Relaxed structures: Pca21 Bi2MoO6(100) on P63mc ZnO(10-10)

1 cell of Bi2MoO6(100) on 5 of ZnO(10-10), with [001] along [0001]; the film is strained by −0.1% and −5.0% in the plane and +1.6% along its normal. The learned potential PET-MAD placed the film on the substrate, for up to three pairs of terminations. DFT then relaxed up to 6 Å on each side of the interface, with the rest of the substrate held and the rest of the film rigid, and the same atoms of each slab alone.

The interface (28 Bi, 14 Mo, 164 O and 80 Zn atoms), relaxed in r2SCAN+rVV10:
286
Lattice="0 5.2019 0 -16.1602 0 0 0 0 56" pbc="T T F"
O -14.547 3.217 6.603
O -11.315 3.217 6.603
O -8.083 3.217 6.603
O -4.851 3.217 6.603
O -1.619 3.217 6.603
Zn -14.551 5.027 6.927
Zn -11.319 5.027 6.927
Zn -8.087 5.027 6.927
Zn -4.855 5.027 6.927
Zn -1.623 5.027 6.927
Zn -12.931 2.608 7.405
Zn -9.699 2.608 7.405
Zn -6.467 2.608 7.405
Zn -3.235 2.608 7.405
Zn -0.003 2.608 7.405
O -12.935 0.644 7.532
O -9.703 0.644 7.532
O -6.471 0.644 7.532
O -3.239 0.644 7.532
O -0.007 0.644 7.532
O -12.929 3.235 9.362
O -9.697 3.235 9.362
O -6.465 3.235 9.362
O -3.233 3.235 9.362
O -0.001 3.235 9.362
Zn -12.93 5.194 9.434
Zn -9.698 5.194 9.434
Zn -6.465 5.194 9.434
Zn -3.233 5.194 9.434
Zn -0.002 5.194 9.434
O -14.545 0.644 10.311
O -11.313 0.644 10.311
O -8.081 0.644 10.311
O -4.849 0.644 10.311
O -1.617 0.644 10.311
Zn -14.545 2.624 10.279
Zn -11.313 2.624 10.279
Zn -8.081 2.624 10.279
Zn -4.849 2.624 10.279
Zn -1.617 2.624 10.279
Zn -14.544 0.002 12.165
Zn -11.312 0.002 12.165
Zn -8.08 0.002 12.165
Zn -4.848 0.002 12.165
Zn -1.616 0.002 12.165
O -14.544 3.228 12.165
O -11.312 3.228 12.165
O -8.08 3.228 12.165
O -4.848 3.228 12.165
O -1.616 3.228 12.165
O -12.928 0.627 13.098
O -9.696 0.627 13.098
O -6.464 0.627 13.098
O -3.232 0.627 13.098
O 0 0.627 13.098
Zn -12.928 2.603 13.098
Zn -9.696 2.603 13.098
Zn -6.464 2.603 13.098
Zn -3.232 2.603 13.098
Zn 0 2.603 13.098
Zn -12.928 0.002 14.964
Zn -9.696 0.002 14.964
Zn -6.464 0.002 14.964
Zn -3.232 0.002 14.964
Zn 0 0.002 14.964
O -12.928 3.228 14.964
O -9.696 3.228 14.964
O -6.464 3.228 14.964
O -3.232 3.228 14.964
O 0 3.228 14.964
O -14.544 0.627 15.897
O -11.312 0.627 15.897
O -8.08 0.627 15.897
O -4.848 0.627 15.897
O -1.616 0.627 15.897
Zn -14.544 2.603 15.897
Zn -11.312 2.603 15.897
Zn -8.08 2.603 15.897
Zn -4.848 2.603 15.897
Zn -1.616 2.603 15.897
Zn -14.544 0.002 17.763
Zn -11.312 0.002 17.763
Zn -8.08 0.002 17.763
Zn -4.848 0.002 17.763
Zn -1.616 0.002 17.763
O -14.544 3.228 17.763
O -11.312 3.228 17.763
O -8.08 3.228 17.763
O -4.848 3.228 17.763
O -1.616 3.228 17.763
O -12.928 0.627 18.696
O -9.696 0.627 18.696
O -6.464 0.627 18.696
O -3.232 0.627 18.696
O 0 0.627 18.696
Zn -12.928 2.603 18.696
Zn -9.696 2.603 18.696
Zn -6.464 2.603 18.696
Zn -3.232 2.603 18.696
Zn 0 2.603 18.696
Zn -12.928 0.002 20.562
Zn -9.696 0.002 20.562
Zn -6.464 0.002 20.562
Zn -3.232 0.002 20.562
Zn 0 0.002 20.562
O -12.928 3.228 20.562
O -9.696 3.228 20.562
O -6.464 3.228 20.562
O -3.232 3.228 20.562
O 0 3.228 20.562
O -14.544 0.627 21.495
O -11.312 0.627 21.495
O -8.08 0.627 21.495
O -4.848 0.627 21.495
O -1.616 0.627 21.495
Zn -14.544 2.603 21.495
Zn -11.312 2.603 21.495
Zn -8.08 2.603 21.495
Zn -4.848 2.603 21.495
Zn -1.616 2.603 21.495
O -11.393 3.226 23.345
O -4.815 3.241 23.348
Zn -11.405 5.192 23.337
Zn -14.531 0.022 23.415
Zn -8.064 0.009 23.361
Zn -4.83 0.017 23.373
O -14.542 3.234 23.385
O -8.082 3.234 23.35
O -1.574 3.225 23.369
Zn -1.53 5.201 23.353
Zn -9.727 2.575 24.134
O -9.763 0.626 24.156
O -6.457 0.629 24.231
O -3.159 0.634 24.196
Zn -6.435 2.581 24.236
Zn -16.152 2.584 24.304
Zn -12.953 2.58 24.313
Zn -3.22 2.588 24.253
O -16.132 0.615 24.39
O -12.917 0.61 24.433
O -9.845 3.226 26.003
Zn -9.76 5.166 25.986
O -6.452 3.252 26.085
Zn -3.133 5.188 26.059
Zn -6.456 0.035 26.214
O -12.926 3.219 26.249
O -3.185 3.226 26.155
O 0.002 3.22 26.232
Zn -16.155 5.197 26.362
Zn -12.886 5.185 26.386
Zn -8.143 2.553 26.688
O -8.183 0.658 26.753
O -4.749 0.656 26.765
Zn -14.557 2.431 26.914
Zn -11.319 2.416 26.873
Zn -1.625 2.413 26.875
Zn -4.848 2.538 26.939
O -14.51 0.6 27.146
O -1.653 0.577 27.188
O -11.171 0.581 27.304
O -8.411 2.984 28.612
O -6.455 4.842 28.635
O -5.151 2.542 28.974
Bi -9.567 0.558 29.176
Bi -3.82 0.344 29.388
Mo -6.779 3.317 29.36
O -10.727 1.858 30.333
O -7.312 1.404 30.372
O -2.617 1.668 30.49
O -2.558 4.252 30.535
O -10.597 4.487 30.529
O -13.489 2.498 30.839
O -15.016 4.795 30.83
O -6.981 3.856 31.036
O -4.989 0.274 31.281
Bi -12.048 0.647 31.615
Bi -1.3 0.422 31.832
Bi -3.743 3.005 31.835
Mo -14.741 3.353 31.764
Mo -6.763 0.607 31.883
Bi -9.564 3.174 31.944
O -0.271 2.75 32.005
O -8.469 0.196 32.371
O -6.373 1.964 32.924
O -14.325 1.488 33.084
O -10.899 1.747 33.128
O -2.598 4.271 33.243
O -2.601 1.669 33.252
O -14.125 4.04 33.321
O -10.853 4.362 33.283
O -6.301 4.597 33.64
O -0.237 0.034 34.234
O -8.397 2.867 34.262
Bi -9.527 0.53 34.539
Mo -14.673 0.618 34.554
Bi -1.299 3.101 34.572
Bi -3.853 0.507 34.744
Mo -6.641 3.201 34.696
Bi -12.059 3.192 34.769
O -4.85 2.707 34.917
O -12.95 0.208 35.046
O -15.009 1.964 35.677
O -6.907 1.331 35.778
O -10.637 1.757 35.996
O -2.549 4.281 36.006
O -2.546 1.682 36.068
O -10.635 4.355 36.08
O -6.904 3.931 36.298
O -15.008 4.568 36.403
O -12.947 2.814 37.034
O -4.849 0.11 37.16
Bi -11.937 0.58 37.326
Bi -3.857 3.107 37.346
Mo -6.627 0.589 37.372
Bi -1.315 0.494 37.514
Mo -14.701 3.2 37.48
Bi -9.384 3.166 37.533
O -0.321 2.728 37.734
O -8.395 0.233 37.803
O -6.386 1.979 38.435
O -14.417 1.357 38.574
O -10.701 1.767 38.777
O -2.628 4.289 38.782
O -2.63 1.691 38.851
O -10.703 4.363 38.858
O -14.417 3.957 39.063
O -6.385 4.579 39.198
O -8.397 2.837 39.833
O -0.322 0.128 39.901
Bi -9.392 0.562 40.104
Bi -1.314 3.095 40.119
Mo -14.702 0.598 40.156
Bi -3.855 0.506 40.287
Bi -11.938 3.178 40.31
Mo -6.628 3.191 40.261
O -4.85 2.707 40.476
O -12.95 0.208 40.605
O -15.009 1.964 41.236
O -6.907 1.331 41.336
O -2.546 1.682 41.627
O -10.637 1.757 41.555
O -2.549 4.281 41.565
O -10.635 4.355 41.639
O -6.904 3.931 41.857
O -15.008 4.568 41.962
O -12.947 2.814 42.593
O -4.849 0.11 42.719
Bi -11.937 0.58 42.885
Mo -6.627 0.589 42.931
Bi -3.857 3.107 42.905
Bi -1.288 0.512 43.065
Bi -9.497 3.127 43.081
Mo -14.669 3.211 43.073
O -8.367 0.244 43.364
O -0.266 2.661 43.397
O -6.258 1.931 44.074
O -14.197 1.389 44.196
O -10.775 1.75 44.345
O -2.615 1.682 44.386
O -2.611 4.28 44.369
O -10.831 4.329 44.507
O -14.312 4.029 44.571
O -6.366 4.523 44.777
O -8.424 2.748 45.155
O -0.219 0.104 45.645
Bi -9.434 0.602 45.702
Bi -3.786 0.438 45.812
Mo -14.679 0.738 45.796
Bi -1.312 3.042 45.777
Mo -6.79 3.149 45.776
Bi -11.909 3.3 46.083
O -5.074 2.784 46.489
O -13.271 5.2 46.621
O -14.937 2.187 46.72
O -7.217 1.323 46.872
O -2.62 1.694 47.102
O -10.27 2.049 47.061
O -2.66 4.273 47.092
O -7.519 3.943 47.277
O -10.572 4.567 47.369
Bi -3.859 3.009 48.255
O -5.122 5.076 48.38
Mo -6.71 0.717 48.499
Bi -9.288 3.337 48.457
O -6.331 2.196 49.316
O -8.1 0.086 49.405

The strained slab of Pca21 Bi2MoO6(100) alone (28 Bi, 14 Mo and 84 O atoms), relaxed in r2SCAN+rVV10:
126
Lattice="0 5.2019 0 -16.1602 0 0 0 0 34.56" pbc="T T F"
O -7.688 2.465 6.491
O -6.054 4.676 6.743
Mo -6.669 3.296 7.6
Bi -9.32 0.464 7.939
Bi -3.902 0.445 7.986
O -5.143 2.45 8.13
O -7.737 4.176 8.86
O -7.551 1.562 8.983
O -10.5 1.77 9.07
O -2.723 1.657 9.242
O -2.706 4.311 9.162
O -10.523 4.44 9.155
O -14.945 4.788 9.535
O -13.327 2.557 9.607
O -5.288 5.133 9.641
Bi -11.96 0.605 10.286
Mo -6.864 0.62 10.374
Mo -14.693 3.331 10.441
Bi -1.336 0.436 10.489
Bi -3.815 3.055 10.48
O -0.227 2.692 10.597
Bi -9.502 3.139 10.582
O -8.457 0.164 11.025
O -6.305 1.901 11.414
O -14.303 1.443 11.719
O -10.865 1.729 11.812
O -2.581 1.666 11.927
O -2.583 4.276 11.884
O -10.857 4.355 11.905
O -14.181 3.991 12.049
O -6.307 4.509 12.167
O -0.248 0.052 12.877
O -8.347 2.789 12.905
Bi -9.526 0.517 13.209
Mo -14.669 0.597 13.195
Bi -1.281 3.088 13.201
Mo -6.617 3.19 13.33
Bi -3.82 0.492 13.383
Bi -12.06 3.185 13.393
O -4.834 2.695 13.552
O -12.934 0.196 13.681
O -14.993 1.952 14.312
O -6.891 1.319 14.413
O -10.621 1.744 14.631
O -2.533 4.269 14.641
O -2.53 1.67 14.703
O -10.619 4.343 14.715
O -6.888 3.919 14.933
O -14.992 4.556 15.038
O -12.931 2.802 15.669
O -4.833 0.098 15.795
Bi -11.921 0.567 15.961
Mo -6.611 0.577 16.007
Bi -3.841 3.095 15.981
Bi -1.299 0.482 16.15
Mo -14.685 3.187 16.115
Bi -9.369 3.154 16.169
O -8.379 0.22 16.438
O -0.305 2.716 16.369
O -6.37 1.966 17.07
O -14.401 1.345 17.209
O -10.685 1.755 17.412
O -2.612 4.276 17.418
O -2.614 1.678 17.486
O -10.687 4.351 17.493
O -14.401 3.945 17.698
O -6.369 4.567 17.833
O -0.306 0.115 18.536
O -8.381 2.825 18.468
Bi -9.376 0.55 18.74
Mo -14.686 0.586 18.791
Bi -1.298 3.082 18.754
Bi -3.839 0.494 18.922
Bi -11.922 3.166 18.946
Mo -6.612 3.178 18.896
O -4.834 2.695 19.111
O -12.934 0.196 19.24
O -14.993 1.952 19.871
O -6.891 1.319 19.972
O -10.621 1.744 20.19
O -2.533 4.269 20.2
O -2.53 1.67 20.262
O -10.619 4.343 20.274
O -6.888 3.919 20.492
O -14.992 4.556 20.597
O -12.931 2.802 21.228
O -4.833 0.098 21.354
Bi -11.921 0.567 21.52
Bi -3.841 3.095 21.54
Mo -6.611 0.577 21.566
Bi -1.272 0.5 21.7
Bi -9.481 3.115 21.716
Mo -14.653 3.198 21.708
O -8.351 0.232 21.999
O -0.251 2.649 22.032
O -6.242 1.919 22.709
O -14.181 1.376 22.831
O -10.759 1.738 22.98
O -2.6 1.67 23.021
O -2.595 4.268 23.004
O -10.815 4.317 23.142
O -14.296 4.017 23.206
O -6.35 4.511 23.412
O -8.408 2.736 23.79
O -0.203 0.091 24.28
Bi -9.418 0.59 24.337
Bi -3.77 0.426 24.447
Mo -14.663 0.726 24.431
Bi -1.296 3.03 24.412
Mo -6.774 3.137 24.411
Bi -11.893 3.288 24.718
O -5.059 2.771 25.124
O -13.255 5.187 25.256
O -14.921 2.175 25.355
O -7.201 1.31 25.507
O -2.604 1.682 25.737
O -10.254 2.036 25.696
O -2.644 4.261 25.727
O -7.504 3.93 25.912
O -10.557 4.555 26.004
Bi -3.843 2.996 26.89
O -5.106 5.064 27.015
Mo -6.694 0.705 27.134
Bi -9.272 3.324 27.092
O -8.084 0.073 28.04
O -6.315 2.183 27.951
